Relaxed surfaces of BaAg2Sn2 (I4/mmm)

Miller indices refer to the conventional cell with roughly a = 4.8 Å, c = 11.3 Å. A slab's termination, or an adsorbate's site, needn't be the most stable one. Unless it was free, the lattice is the bulk crystal's, which may come from another functional.

A (103) slab (6 Ag, 3 Ba and 6 Sn atoms), relaxed in r2SCAN with the first 5 atoms held:
15
Lattice="4.8496 0 0 -2.4248 9.2738 0 0 0 23.32" pbc="T T F"
Ag 0 7.254 10.908
Sn 0 4.463 11.288
Ba 2.425 1.666 11.66
Sn 2.425 8.143 12.032
Ag 2.425 5.352 12.412
Sn 0 8.264 8.342
Ag 2.425 1.726 8.395
Ba 2.425 5.668 8.728
Sn 0 2.929 8.877
Ag 0 0.113 9.206
Ag 0 3.219 14.114
Sn 0 0.403 14.443
Ba 0 6.938 14.592
Ag 2.425 1.606 14.925
Sn 2.425 4.342 14.978

A (103) slab (6 Ag, 3 Ba and 6 Sn atoms), relaxed in r2SCAN with the first 8 atoms held:
15
Lattice="4.8496 0 0 -2.4248 9.2738 0 0 0 23.32" pbc="T T F"
Ag 2.425 1.726 7.145
Sn 0 8.264 7.092
Ba 2.425 5.668 7.478
Sn 0 2.929 7.627
Ag 0 0.113 7.956
Ag 0 7.254 9.658
Sn 0 4.463 10.038
Ba 2.425 1.666 10.41
Sn 2.425 8.225 10.591
Ag 2.424 5.467 10.99
Ag 0.006 3.176 12.865
Sn 0.004 0.37 13.102
Ba 0.003 6.943 13.246
Sn 2.43 4.356 13.548
Ag 2.428 1.598 13.623

A (103) slab with H added as an adsorbate (12 Ag, 6 Ba, 1 H and 12 Sn atoms), relaxed in r2SCAN with the first 16 atoms held:
31
Lattice="2.4248 9.2738 0 -9.6991 0 0 0 0 23.32" pbc="T T F"
Ag -7.274 1.726 7.145
Ag -2.425 1.726 7.145
Sn -4.85 8.264 7.092
Sn 0 8.264 7.092
Ba -7.274 5.668 7.478
Ba -2.425 5.668 7.478
Sn -4.85 2.929 7.627
Sn 0 2.929 7.627
Ag -4.85 0.113 7.956
Ag 0 0.113 7.956
Ag -4.85 7.254 9.658
Ag 0 7.254 9.658
Sn -4.85 4.463 10.038
Sn 0 4.463 10.038
Ba -7.274 1.666 10.41
Ba -2.425 1.666 10.41
Sn -7.273 8.236 10.589
Sn -2.425 8.212 10.596
Ag -7.276 5.49 10.968
Ag -2.424 5.461 10.997
Ag -4.853 3.181 12.923
Ag 0.005 3.144 12.993
Sn 0.006 0.339 13.129
Sn -4.854 0.392 13.089
Ba -4.792 6.951 13.307
Ba -0.054 6.952 13.315
Sn -7.275 4.376 13.499
Sn -2.421 4.351 13.53
Ag -7.279 1.608 13.64
Ag -2.422 1.572 13.7
H -2.423 5.784 14.674

A (103) slab with H added as an adsorbate (12 Ag, 6 Ba, 1 H and 12 Sn atoms), relaxed in r2SCAN with the first 16 atoms held:
31
Lattice="2.4248 9.2738 0 -9.6991 0 0 0 0 23.32" pbc="T T F"
Ag -7.274 1.726 7.145
Ag -2.425 1.726 7.145
Sn -4.85 8.264 7.092
Sn 0 8.264 7.092
Ba -7.274 5.668 7.478
Ba -2.425 5.668 7.478
Sn -4.85 2.929 7.627
Sn 0 2.929 7.627
Ag -4.85 0.113 7.956
Ag 0 0.113 7.956
Ag -4.85 7.254 9.658
Ag 0 7.254 9.658
Sn -4.85 4.463 10.038
Sn 0 4.463 10.038
Ba -7.274 1.666 10.41
Ba -2.425 1.666 10.41
Sn -7.274 8.24 10.549
Sn -2.425 8.221 10.581
Ag -7.277 5.489 10.96
Ag -2.42 5.461 10.979
Ag -4.842 3.082 12.959
Sn -4.842 0.294 13.123
Sn -0.002 0.313 13.158
Ba -4.866 6.912 13.238
Ba 0.021 6.874 13.246
Ag -0.001 3.14 13.356
Sn -7.232 4.32 13.488
Sn -2.463 4.329 13.525
Ag -7.27 1.536 13.622
Ag -2.425 1.547 13.631
H -7.291 7.982 14.067

A (103) slab with H added as an adsorbate (12 Ag, 6 Ba, 1 H and 12 Sn atoms), relaxed in r2SCAN with the first 16 atoms held:
31
Lattice="2.4248 9.2738 0 -9.6991 0 0 0 0 23.32" pbc="T T F"
Ag -7.274 1.726 7.145
Ag -2.425 1.726 7.145
Sn -4.85 8.264 7.092
Sn 0 8.264 7.092
Ba -7.274 5.668 7.478
Ba -2.425 5.668 7.478
Sn -4.85 2.929 7.627
Sn 0 2.929 7.627
Ag -4.85 0.113 7.956
Ag 0 0.113 7.956
Ag -4.85 7.254 9.658
Ag 0 7.254 9.658
Sn -4.85 4.463 10.038
Sn 0 4.463 10.038
Ba -7.274 1.666 10.41
Ba -2.425 1.666 10.41
Sn -7.274 8.198 10.607
Sn -2.426 8.24 10.577
Ag -2.414 5.499 10.954
Ag -7.28 5.426 11.051
Ag -4.871 3.067 12.766
Ag -0.041 3.137 12.869
Sn -4.852 0.289 13.13
Sn -0.011 0.325 13.127
Ba 0.006 6.898 13.234
Ba -4.862 6.939 13.262
Sn -2.518 4.322 13.462
Ag -7.28 1.577 13.588
Ag -2.442 1.561 13.644
Sn -7.194 4.378 13.636
H 0.637 4.425 14.093

A (103) slab with S added as an adsorbate (12 Ag, 6 Ba, 1 S and 12 Sn atoms), relaxed in r2SCAN with the first 16 atoms held:
31
Lattice="2.4248 9.2738 0 -9.6991 0 0 0 0 23.32" pbc="T T F"
Ag -7.274 1.726 7.145
Ag -2.425 1.726 7.145
Sn -4.85 8.264 7.092
Sn 0 8.264 7.092
Ba -7.274 5.668 7.478
Ba -2.425 5.668 7.478
Sn -4.85 2.929 7.627
Sn 0 2.929 7.627
Ag -4.85 0.113 7.956
Ag 0 0.113 7.956
Ag -4.85 7.254 9.658
Ag 0 7.254 9.658
Sn -4.85 4.463 10.038
Sn 0 4.463 10.038
Ba -7.274 1.666 10.41
Ba -2.425 1.666 10.41
Sn -7.273 8.242 10.596
Sn -2.424 8.227 10.585
Ag -7.272 5.484 10.957
Ag -2.423 5.491 11
Ag -0.069 3.238 12.704
Ag -4.821 3.152 12.789
Sn -4.82 0.367 13.099
Sn -0.019 0.469 13.053
Sn -7.286 4.252 13.468
Sn -2.45 4.38 13.534
Ba -4.933 6.982 13.475
Ba 0.079 6.986 13.476
Ag -7.254 1.498 13.687
Ag -2.436 1.632 13.666
S -7.274 6.001 15.158

A (103) slab with S added as an adsorbate (12 Ag, 6 Ba, 1 S and 12 Sn atoms), relaxed in r2SCAN with the first 16 atoms held:
31
Lattice="2.4248 9.2738 0 -9.6991 0 0 0 0 23.32" pbc="T T F"
Ag -7.274 1.726 7.145
Ag -2.425 1.726 7.145
Sn -4.85 8.264 7.092
Sn 0 8.264 7.092
Ba -7.274 5.668 7.478
Ba -2.425 5.668 7.478
Sn -4.85 2.929 7.627
Sn 0 2.929 7.627
Ag -4.85 0.113 7.956
Ag 0 0.113 7.956
Ag -4.85 7.254 9.658
Ag 0 7.254 9.658
Sn -4.85 4.463 10.038
Sn 0 4.463 10.038
Ba -7.274 1.666 10.41
Ba -2.425 1.666 10.41
Sn -7.276 8.261 10.536
Sn -2.423 8.232 10.563
Ag -7.273 5.535 10.922
Ag -2.424 5.484 10.987
Ag -4.808 3.217 12.813
Sn -4.833 0.419 13.046
Ag -0.012 3.315 12.983
Sn 0.001 0.513 13.113
Sn -7.22 4.387 13.418
Ba -4.879 7.041 13.39
Ba 0.056 7.024 13.388
Ag -7.229 1.652 13.611
Ag -2.447 1.696 13.609
Sn -2.448 4.442 13.574
S -7.268 8.115 14.902

A (103) slab (6 Ag, 3 Ba and 6 Sn atoms), relaxed in RPBE with the first 5 atoms held:
15
Lattice="4.9571 0 0 -2.4786 9.4715 0 0 0 23.4764" pbc="T T F"
Ag 0 7.397 10.971
Sn 0 4.545 11.358
Ba 2.479 1.688 11.738
Sn 2.479 8.303 12.119
Ag 2.479 5.451 12.506
Ag 2.481 1.846 8.368
Sn 0.002 8.494 8.361
Sn 0.002 3.094 8.838
Ba 2.479 5.866 8.802
Ag 0.001 0.208 9.103
Ag -0.001 3.169 14.374
Sn -0.002 0.282 14.638
Ba -0.001 6.983 14.674
Ag 2.476 1.53 15.109
Sn 2.476 4.354 15.115

A (103) slab with N added as an adsorbate (6 Ag, 3 Ba, 1 N and 6 Sn atoms), relaxed in RPBE with the first 9 atoms held:
16
Lattice="4.9571 0 0 -2.4786 9.4715 0 0 0 23.4764" pbc="T T F"
Ag 2.481 1.846 7.118
Sn 0.002 8.494 7.111
Sn 0.002 3.094 7.588
Ba 2.479 5.866 7.552
Ag 0.001 0.208 7.853
Ag 0 7.397 9.721
Sn 0 4.545 10.108
Ba 2.479 1.688 10.488
Sn 2.479 8.303 10.869
Ag 2.478 5.41 11.418
Ag -0.006 3.28 12.721
Sn 0.005 0.481 13.274
Ba -0.001 7.133 13.579
N 2.481 6.167 13.72
Ag 2.485 1.483 13.929
Sn 2.466 4.248 14.327

A (103) slab (6 Ag, 3 Ba and 6 Sn atoms), relaxed in RPBE with the first 9 atoms held:
15
Lattice="4.9571 0 0 -2.4786 9.4715 0 0 0 23.4764" pbc="T T F"
Ag 2.481 1.846 7.118
Sn 0.002 8.494 7.111
Sn 0.002 3.094 7.588
Ba 2.479 5.866 7.552
Ag 0.001 0.208 7.853
Ag 0 7.397 9.721
Sn 0 4.545 10.108
Ba 2.479 1.688 10.488
Sn 2.479 8.303 10.869
Ag 2.478 5.477 11.16
Ag -0.014 3.112 13.138
Sn 0 0.226 13.42
Ba -0.004 6.95 13.41
Ag 2.478 1.495 13.844
Sn 2.464 4.329 13.763

A (103) slab with Cl added as an adsorbate (12 Ag, 6 Ba, 1 Cl and 12 Sn atoms), relaxed in r2SCAN with the first 16 atoms held:
31
Lattice="2.4248 9.2738 0 -9.6991 0 0 0 0 23.32" pbc="T T F"
Ag -7.274 1.726 7.145
Ag -2.425 1.726 7.145
Sn -4.85 8.264 7.092
Sn 0 8.264 7.092
Ba -7.274 5.668 7.478
Ba -2.425 5.668 7.478
Sn -4.85 2.929 7.627
Sn 0 2.929 7.627
Ag -4.85 0.113 7.956
Ag 0 0.113 7.956
Ag -4.85 7.254 9.658
Ag 0 7.254 9.658
Sn -4.85 4.463 10.038
Sn 0 4.463 10.038
Ba -7.274 1.666 10.41
Ba -2.425 1.666 10.41
Sn -2.424 8.228 10.581
Sn -7.274 8.261 10.581
Ag -7.275 5.531 10.958
Ag -2.42 5.492 11.011
Ag -0.08 3.29 12.723
Ag -4.828 3.167 12.86
Sn -0.005 0.533 13.008
Sn -4.827 0.362 13.097
Sn -7.294 4.279 13.404
Ba -4.961 7.002 13.45
Ba 0.103 7.019 13.465
Sn -2.461 4.419 13.562
Ag -7.244 1.543 13.679
Ag -2.441 1.655 13.653
Cl -7.276 6.498 15.398

A (103) slab with Cl added as an adsorbate (12 Ag, 6 Ba, 1 Cl and 12 Sn atoms), relaxed in r2SCAN with the first 16 atoms held:
31
Lattice="2.4248 9.2738 0 -9.6991 0 0 0 0 23.32" pbc="T T F"
Ag -7.274 1.726 7.145
Ag -2.425 1.726 7.145
Sn -4.85 8.264 7.092
Sn 0 8.264 7.092
Ba -7.274 5.668 7.478
Ba -2.425 5.668 7.478
Sn -4.85 2.929 7.627
Sn 0 2.929 7.627
Ag -4.85 0.113 7.956
Ag 0 0.113 7.956
Ag -4.85 7.254 9.658
Ag 0 7.254 9.658
Sn -4.85 4.463 10.038
Sn 0 4.463 10.038
Ba -7.274 1.666 10.41
Ba -2.425 1.666 10.41
Sn -7.28 8.241 10.542
Sn -2.418 8.215 10.548
Ag -7.288 5.511 10.961
Ag -2.411 5.472 11.024
Ag -4.829 3.172 12.821
Ag 0.003 3.174 12.815
Sn -4.873 0.401 12.981
Sn 0.039 0.401 12.992
Ba -4.83 6.949 13.282
Sn -2.406 4.288 13.545
Sn -7.267 4.351 13.471
Ag -7.268 1.61 13.628
Ba -0.003 7.065 13.578
Ag -2.418 1.552 13.863
Cl -0.013 8.996 15.778

A (103) slab (10 Ag, 5 Ba and 10 Sn atoms), relaxed in r2SCAN:
25
Lattice="4.8496 0 0 -2.4248 9.2738 0 0 0 29.3359" pbc="T T F"
Ag 2.416 1.77 8.457
Sn -0.008 8.277 8.619
Sn -0.01 3.013 8.807
Ba 2.419 5.657 8.819
Ag -0.009 0.228 9.175
Ag -0.003 7.077 11.155
Sn -0.004 4.34 11.37
Ba 2.421 1.71 11.733
Sn 2.421 8.252 11.827
Ag 2.42 5.452 12.369
Ag 0.006 3.374 14.03
Sn -0.005 0.579 14.282
Ba 0 7.136 14.668
Sn 2.43 4.419 15.054
Ag 2.419 1.624 15.306
Ag 2.43 8.82 16.967
Sn 2.429 6.02 17.509
Ba 0.004 3.288 17.603
Sn 2.429 0.658 17.966
Ag 0.003 7.194 18.18
Ag 2.434 4.77 20.161
Sn 2.435 1.984 20.529
Ba 2.431 8.614 20.517
Sn 0.008 5.994 20.717
Ag 0.009 3.228 20.879

A (112) slab (10 Ag, 5 Ba and 10 Sn atoms), relaxed in r2SCAN:
25
Lattice="6.6967 0 0 0 6.8583 0 0 0 29.0592" pbc="T T F"
Sn 3.622 0 7.668
Ba 4.88 3.429 8.592
Ag 1.639 1.443 8.989
Ag 1.639 5.415 8.989
Sn 5.914 0 9.294
Sn 1.938 3.429 10.86
Ag 6.548 1.644 11.512
Ag 6.548 5.215 11.512
Ba 3.254 0 11.716
Sn 4.476 3.429 12.226
Sn 0.167 0 13.779
Ag 4.777 1.815 14.53
Ba 1.429 3.429 14.53
Ag 4.777 5.044 14.53
Sn 2.691 0 15.281
Sn 5.079 3.429 16.834
Ba 6.301 0 17.343
Ag 3.006 1.644 17.548
Ag 3.006 5.215 17.548
Sn 0.919 3.429 18.199
Sn 3.64 0 19.765
Ag 1.218 1.443 20.07
Ag 1.218 5.415 20.07
Ba 4.675 3.429 20.467
Sn 5.933 0 21.391

A (101) slab (16 Ag, 8 Ba and 16 Sn atoms), relaxed in r2SCAN:
40
Lattice="6.6967 0 0 -3.1849 9.041 0 0 0 33.675" pbc="T T F"
Ba -2.893 8.963 8.179
Sn 0.626 7.567 9.217
Sn -0.966 3.045 9.359
Ag 3.578 1.276 9.462
Ag -1.448 5.77 9.497
Sn 2.916 6.654 10.761
Sn 1.326 2.105 10.88
Ag 3.537 3.881 10.971
Ag -1.451 8.315 11.142
Ba 5.024 0.658 12.431
Ba 0.117 5.161 12.402
Ag 3.363 6.515 13.561
Ag 1.591 1.989 13.702
Sn 3.771 3.755 13.898
Sn -1.158 8.256 13.972
Sn 1.267 7.322 15.246
Sn -0.558 2.821 15.273
Ag 6.616 0.063 15.616
Ag 1.662 4.537 15.591
Ba -1.768 5.902 16.821
Ba 3.197 1.347 16.854
Ag -0.233 2.712 18.084
Ag 1.51 7.185 18.059
Sn 1.987 4.428 18.402
Sn -3.023 8.968 18.429
Sn -0.598 8.034 19.703
Sn 4.355 3.494 19.777
Ag -0.162 5.26 19.973
Ag 4.763 0.734 20.114
Ba 3.102 6.591 21.244
Ba 1.312 2.088 21.273
Ag -0.305 7.975 22.533
Ag 4.589 3.368 22.704
Sn 0.103 5.144 22.795
Sn 5.21 0.595 22.914
Ag 2.877 1.479 24.178
Ag 4.547 5.973 24.213
Sn 2.395 4.203 24.316
Sn -2.382 8.723 24.458
Ba 1.137 7.327 25.496

A (102) slab (24 Ag, 12 Ba and 24 Sn atoms), relaxed in r2SCAN with the first 26 atoms held:
60
Lattice="9.6991 0 0 0 15.0473 0 0 0 26.9231" pbc="T T F"
Ag 0 0.636 11.608
Ag 4.85 0.636 11.608
Ag 0 8.16 11.608
Ag 4.85 8.16 11.608
Ba 0 11.921 11.608
Ba 4.85 11.921 11.608
Sn 0 5.501 12.538
Sn 4.85 5.501 12.538
Sn 2.425 9.256 12.532
Sn 7.274 9.256 12.532
Ba 2.425 2.835 13.462
Ba 7.274 2.835 13.462
Ag 2.425 6.597 13.462
Ag 7.274 6.597 13.462
Ag 2.425 14.12 13.462
Ag 7.274 14.12 13.462
Sn 0 0.169 14.386
Sn 4.85 0.169 14.386
Sn 2.425 11.461 14.391
Sn 7.274 11.461 14.391
Ag 0 5.034 15.315
Ag 4.85 5.034 15.315
Ba 0 8.796 15.315
Ba 4.85 8.796 15.315
Ag 0 12.557 15.315
Ag 4.85 12.557 15.315
Ba 0 0.237 8.21
Ag 4.85 11.28 8.387
Ag 0 11.36 8.351
Sn 2.455 12.62 8.471
Sn 7.245 12.62 8.471
Sn 4.85 8.576 8.901
Sn 0 8.671 8.907
Ag 2.441 9.915 9.45
Ag 7.258 9.915 9.45
Ba 2.419 6.062 9.824
Ba 7.28 6.062 9.824
Ag 2.447 2.102 10.209
Ag 7.252 2.102 10.209
Sn 0 3.37 10.461
Sn 4.85 3.391 10.54
Sn 2.432 14.423 10.689
Sn 7.267 14.423 10.689
Sn 2.432 6.294 16.235
Sn 7.267 6.294 16.235
Sn 4.85 2.279 16.383
Sn 0 2.299 16.462
Ag 2.447 3.567 16.714
Ag 7.252 3.567 16.714
Ba 2.419 14.655 17.099
Ba 7.28 14.655 17.099
Ag 2.441 10.802 17.473
Ag 7.258 10.802 17.473
Sn 0 12.046 18.016
Sn 4.85 12.141 18.022
Sn 2.455 8.097 18.452
Sn 7.245 8.097 18.452
Ag 4.85 9.437 18.536
Ag 0 9.357 18.572
Ba 0 5.433 18.713
